Relaxed surfaces of Tl2GeO3 (C2/c)

Miller indices refer to the conventional cell with roughly a = 10.7 Å, b = 12.7 Å, c = 11.1 Å, beta = 100.8°. A slab's termination, or an adsorbate's site, needn't be the most stable one. Unless it was free, the lattice is the bulk crystal's, which may come from another functional.

A (100) slab (18 Ge, 54 O and 36 Tl atoms), relaxed in r2SCAN with the first 48 atoms held:
108
Lattice="11.0582 0 0 0 12.3981 0 0 0 29.9745" pbc="T T F"
O 1.562 0.858 11.762
O 7.091 11.54 11.762
Tl 6.684 1.547 11.912
Tl 1.155 10.851 11.912
O 7.672 5.412 12.312
O 2.143 6.986 12.312
O 4.357 0.787 12.551
O 9.886 11.611 12.551
Tl 5.345 4.652 12.951
Tl 10.874 7.746 12.951
O 10.467 5.341 13.1
O 4.938 7.057 13.1
Tl 1.669 4.603 13.384
Tl 7.198 7.796 13.384
Ge 8.859 4.828 13.451
Ge 3.33 7.57 13.451
O 8.843 3.058 13.65
O 3.314 9.34 13.65
O 6.945 1.081 14.392
O 1.416 11.318 14.392
Tl 1.055 1.416 14.994
Tl 4.474 1.416 14.98
Ge 8.294 2 14.987
O 8.294 5.558 14.987
O 2.765 6.84 14.987
Ge 2.765 10.398 14.987
Tl 6.584 10.982 14.994
Tl 10.004 10.982 14.98
O 9.642 1.081 15.583
O 4.113 11.318 15.583
O 7.744 3.058 16.324
O 2.215 9.34 16.324
Ge 7.728 4.828 16.524
Ge 2.199 7.57 16.524
Tl 3.86 4.603 16.591
Tl 9.389 7.796 16.591
O 6.12 5.341 16.874
O 0.591 7.057 16.874
Tl 0.184 4.652 17.023
Tl 5.713 7.746 17.023
O 1.172 0.787 17.423
O 6.701 11.611 17.423
O 8.915 5.412 17.663
O 3.386 6.986 17.663
Tl 9.904 1.547 18.063
Tl 4.374 10.851 18.063
O 3.967 0.858 18.212
O 9.496 11.54 18.212
Tl 7.456 1.491 7.145
Tl 1.927 10.907 7.145
O 2.401 0.876 7.488
O 7.93 11.522 7.488
O 5.294 0.658 7.57
O 10.823 11.74 7.57
Tl 0.27 1.65 8.045
Tl 5.799 10.748 8.045
Ge 3.872 1.354 8.286
Ge 9.401 11.044 8.286
O 4.025 3.112 8.493
O 9.554 9.286 8.493
O 2.392 5.308 9.554
O 7.921 7.09 9.554
O 3.807 0.632 9.923
Ge 3.691 4.204 9.859
Tl 7.66 4.629 9.898
Tl 2.131 7.769 9.898
Ge 9.22 8.194 9.859
O 9.336 11.766 9.923
Tl 0.062 4.946 10.134
Tl 5.591 7.452 10.134
O 5.165 4.989 10.405
O 10.694 7.409 10.405
O 3.161 3.147 11.227
O 8.69 9.251 11.227
Ge 3.17 1.376 11.411
Ge 8.699 11.022 11.411
Tl 10.328 1.559 11.515
Tl 4.798 10.839 11.515
Tl 6.26 1.559 18.46
Tl 0.731 10.839 18.46
Ge 2.359 1.376 18.564
Ge 7.888 11.022 18.564
O 2.369 3.147 18.748
O 7.898 9.251 18.748
O 0.364 4.989 19.569
O 5.894 7.409 19.569
Tl 5.468 4.946 19.84
Tl 10.997 7.452 19.84
O 1.722 0.632 20.052
Ge 1.838 4.204 20.115
Tl 8.928 4.629 20.076
Tl 3.399 7.769 20.076
Ge 7.367 8.194 20.115
O 7.252 11.766 20.052
O 3.137 5.308 20.42
O 8.666 7.09 20.42
O 1.504 3.112 21.482
O 7.033 9.286 21.482
Ge 1.657 1.354 21.688
Ge 7.186 11.044 21.688
Tl 5.259 1.65 21.929
Tl 10.788 10.748 21.929
O 0.235 0.658 22.404
O 5.764 11.74 22.404
O 3.128 0.876 22.487
O 8.657 11.522 22.487
Tl 9.131 1.491 22.83
Tl 3.602 10.907 22.83

A (110) slab (12 Ge, 36 O and 24 Tl atoms), relaxed in r2SCAN with the first 42 atoms held:
72
Lattice="8.0931 0 0 -1.3264 10.9784 0 0 0 31.9658" pbc="T T F"
O 4.244 8.867 11.632
Ge 2.328 3.636 11.726
Tl 1.649 7.45 11.818
Tl 6.521 4.676 12.26
O 3.926 3.259 12.447
Ge 5.842 8.49 12.352
Tl 7.197 1.055 12.626
O 5.863 6.873 12.949
O 1.1 3.471 13.006
O 5.972 9.702 13.603
O 5.212 1.225 14.041
Ge 4.405 2.747 14.097
Tl 3.412 9.87 14.292
O 5.429 4.067 14.604
Tl 4.164 6.258 14.594
Ge 1.201 2.93 14.71
O 0.282 1.461 14.836
O 2.921 2.584 15.069
Tl 0.299 6.668 15.088
Tl -0.12 10.062 15.077
O 0.71 4.229 15.755
O 6.056 6.75 16.211
Tl 6.887 0.917 16.889
Tl 6.468 4.311 16.878
O 3.846 8.394 16.897
O 6.485 9.518 17.13
Ge 5.566 8.049 17.256
Tl 2.603 4.721 17.371
O 1.338 6.912 17.362
Tl 3.355 1.109 17.674
Ge 2.362 8.231 17.869
O 1.555 9.753 17.925
O 0.795 1.277 18.363
O 0.903 4.105 19.017
O 5.666 7.507 18.96
Tl -0.43 9.924 19.34
O 2.841 7.719 19.519
Ge 0.925 2.488 19.614
Tl 0.246 6.302 19.705
Tl 5.117 3.529 20.148
Ge 4.438 7.343 20.24
O 2.523 2.112 20.334
Tl 1.485 9.663 7.636
O -0.188 8.009 8.446
Tl 1.596 6.164 8.603
O 5.347 9.415 9.014
Tl 0.178 1.83 9.266
O 2.647 8.27 9.413
Ge -1.045 9.125 9.429
O -0.167 10.659 9.401
Tl 4.555 2.283 9.566
Ge 3.859 9.386 9.964
O 3.132 10.969 10.045
O 2.185 2.336 10.545
O 2.188 5.203 11.026
O -0.975 8.62 11.142
Tl 2.465 0.027 11.536
Tl 4.301 10.951 20.43
O 7.742 2.358 20.824
O 4.579 5.776 20.94
O 4.582 8.642 21.42
O 3.635 0.009 21.921
Ge 2.908 1.592 22.002
Tl 2.212 8.696 22.399
Ge 7.812 1.853 22.537
O 6.934 0.32 22.564
O 4.12 2.708 22.553
Tl 6.589 9.148 22.7
O 1.419 1.563 22.952
Tl 5.171 4.814 23.363
O 6.955 2.969 23.52
Tl 5.281 1.316 24.33

A (11-1) slab (12 Ge, 36 O and 24 Tl atoms), relaxed in r2SCAN with the first 38 atoms held:
72
Lattice="8.0931 0 0 -2.7297 12.6041 0 0 0 30.2213" pbc="T T F"
Tl 0.896 1.278 11.519
Tl 5.794 2.763 11.832
Ge 3.001 5.003 11.92
O -0.066 10.295 11.861
Ge -0.203 5.53 12.285
O -0.693 7.197 12.287
O 4.263 11.76 12.735
O 3.808 3.781 12.829
O 1.518 5.485 12.781
O 1.438 12.275 13.038
Tl 5.064 7.964 13.112
Tl 1.2 8.592 13.24
O 6.972 4.463 13.302
Ge 3.035 12.432 13.836
O 5.895 1.556 14.053
Tl -1.157 11.286 14.07
Tl 3.335 2.118 14.485
O -0.5 9.142 14.908
Tl -0.197 2.759 14.978
Tl 5.483 5.323 15.244
O 3.057 11.544 15.313
Tl 1.952 5.964 15.736
O -0.608 6.526 16.168
Tl 3.714 9.4 16.151
Ge -0.478 8.254 16.385
O 6.408 3.619 16.919
Tl 1.357 12.094 16.982
Tl 0.222 0.119 17.11
O 1.119 8.411 17.183
O 3.769 2.597 17.441
O 1.478 4.301 17.392
O -1.706 8.926 17.487
O 5.979 0.886 17.935
Ge 5.489 2.552 17.937
Ge 2.285 3.079 18.301
Tl -0.507 5.319 18.389
O 2.623 10.391 18.361
Tl 4.391 6.804 18.702
Tl 0.612 7.148 7.431
O 0.929 5.074 8.054
Tl 7.043 1.185 8.43
Tl 3.318 1.978 8.908
O 0.794 2.474 9.314
Ge 0.933 4.213 9.535
Tl 3.016 7.981 10.052
O 5.015 12.269 10.095
Tl -1.036 8.786 10.247
O 2.53 4.314 10.34
O 2.936 0.289 10.53
O -0.298 4.862 10.632
O 2.427 11.009 10.62
O 4.732 9.473 10.989
Ge 4.152 11.13 11.06
Ge 0.973 11.64 11.425
O 3.915 6.45 11.594
O 1.371 1.632 18.628
Ge 1.584 9.046 18.796
Ge -1.596 9.556 19.162
O -2.175 11.213 19.232
O 5.585 3.22 19.589
O 0.13 9.677 19.601
O 2.35 7.793 19.691
O 2.756 3.768 19.881
Tl 3.592 11.9 19.974
O 5.635 8.417 20.127
Tl 2.27 0.101 20.17
Ge 4.353 3.869 20.686
O 4.493 5.608 20.907
Tl 1.969 6.104 21.313
Tl 6.337 6.897 21.792
O 4.357 3.008 22.168
Tl 4.674 0.934 22.79

A (310) slab (24 Ge, 72 O and 48 Tl atoms), relaxed in r2SCAN with the first 76 atoms held:
144
Lattice="11.0582 0 0 0.9707 19.2869 0 0 0 29.8347" pbc="T T F"
Tl 2.125 18.61 11.542
O 7.091 0.027 11.58
O 5.909 14.637 11.683
Tl 0.787 15.341 11.721
Ge 3.17 2.27 11.833
O 5.084 6.132 11.919
O 1.562 1.682 12.035
Tl 10.36 2.469 11.958
Tl 2.025 8.695 12.013
Tl 5.445 8.699 12
O 3.186 4.029 12.11
Ge 9.264 9.261 12.162
Ge 4.301 15.039 12.156
Tl 8.169 15.274 12.152
Tl 6.684 2.307 12.362
O 10.857 19.174 12.36
O 10.613 8.216 12.492
O 4.357 1.404 12.777
O 4.285 16.693 12.818
O 9.264 12.692 13.105
O 3.735 13.927 13.444
O 8.715 9.926 13.731
O 7.672 5.928 13.772
O 2.387 18.403 14.057
Tl 5.345 5.025 14.187
O 2.143 7.445 14.189
O 8.843 3.303 14.439
Tl 4.831 11.345 14.397
Ge 8.699 11.58 14.392
Ge 3.735 17.358 14.387
O 10.467 5.65 14.513
Tl 7.555 17.92 14.549
Tl 10.974 17.924 14.536
O 6.945 1.2 14.63
Tl 1.669 4.863 14.591
Ge 8.859 5.063 14.716
Tl 1.155 11.278 14.828
O 7.091 11.982 14.866
O 4.938 7.305 14.968
Tl 10.874 8.009 15.007
Ge 3.17 14.224 15.119
Tl 10.36 14.424 15.244
O 5.084 18.087 15.205
Tl 1.055 1.363 15.299
Tl 4.474 1.367 15.286
O 1.562 13.637 15.321
Ge 8.294 1.929 15.448
Ge 3.33 7.706 15.442
Tl 7.198 7.942 15.437
O 3.186 15.984 15.396
O 9.886 11.841 15.646
Tl 6.684 14.262 15.648
O 9.642 0.884 15.778
O 3.314 9.361 16.103
O 4.357 13.359 16.063
O 8.294 5.36 16.39
O 2.765 6.595 16.73
O 7.744 2.594 17.017
O 7.672 17.882 17.058
O 1.416 11.071 17.343
O 1.172 0.113 17.475
Tl 5.345 16.98 17.473
Tl 3.86 4.013 17.683
Ge 7.728 4.248 17.678
Ge 2.765 10.026 17.673
O 8.843 15.258 17.724
Tl 6.584 10.588 17.835
Tl 10.004 10.591 17.821
O 10.467 17.604 17.799
O 6.945 13.154 17.916
Tl 1.669 16.818 17.877
Ge 8.859 17.017 18.001
Tl 11.242 3.946 18.113
O 6.12 4.65 18.152
Tl 9.904 0.677 18.293
O 4.938 19.26 18.254
Tl 1.98 0.713 7.121
O 7.966 1.22 7.456
O 10.862 1.443 7.643
Tl 5.866 0.243 7.836
Tl 7.433 3.58 7.751
O 2.43 2.955 7.933
O 10.593 18.112 7.855
O 5.309 2.601 7.953
Ge 9.435 0.575 8.121
O 9.034 15.589 8.274
Tl 10.5 13.586 8.373
Tl 0.288 3.606 8.588
Ge 3.91 3.121 8.839
Tl 2.904 16.335 8.942
Ge 10.204 16.704 8.87
Tl 7.001 14.281 9.105
O 11.666 15.777 9.234
O 4.159 4.74 9.528
O 9.336 0.811 9.893
O 3.778 1.95 10.187
O 8.896 13.349 10.388
O 9.641 17.315 10.451
O 3.095 14.846 10.895
O 2.319 6.484 11.023
Ge 3.694 5.43 11.105
O 9.781 10.62 11.146
Tl 2.678 12.261 11.097
Ge 9.671 18.954 11.106
Tl 5.795 18.652 11.16
Tl 7.578 5.959 11.258
O 11.505 12.923 11.298
Ge 9.859 12.359 11.445
Tl 11.045 5.936 11.569
O 7.863 8.415 11.561
O 4.166 10.871 18.274
Tl 0.984 13.351 18.266
Ge 2.17 6.928 18.39
O 0.524 6.364 18.537
Tl 4.451 13.327 18.577
Ge 2.358 0.333 18.729
Tl 6.234 0.635 18.675
Tl 9.351 7.025 18.738
O 2.248 8.667 18.688
Ge 8.335 13.857 18.73
O 9.71 12.803 18.812
O 8.934 4.441 18.94
O 2.388 1.972 19.384
O 3.133 5.938 19.447
O 8.251 17.337 19.647
O 2.693 18.476 19.941
O 7.87 14.547 20.306
O 0.363 3.51 20.6
Tl 5.028 5.006 20.73
Tl 9.125 2.951 20.893
Ge 1.825 2.583 20.965
Ge 8.119 16.166 20.996
Tl 11.741 15.681 21.247
Tl 1.529 5.701 21.461
O 2.995 3.698 21.56
Ge 2.594 18.712 21.714
O 9.599 16.332 21.902
O 6.72 16.686 21.882
O 1.436 1.175 21.979
Tl 6.163 19.044 21.999
Tl 4.596 15.707 22.084
O 1.167 17.844 22.192
O 4.063 18.067 22.378
Tl 10.049 18.574 22.714
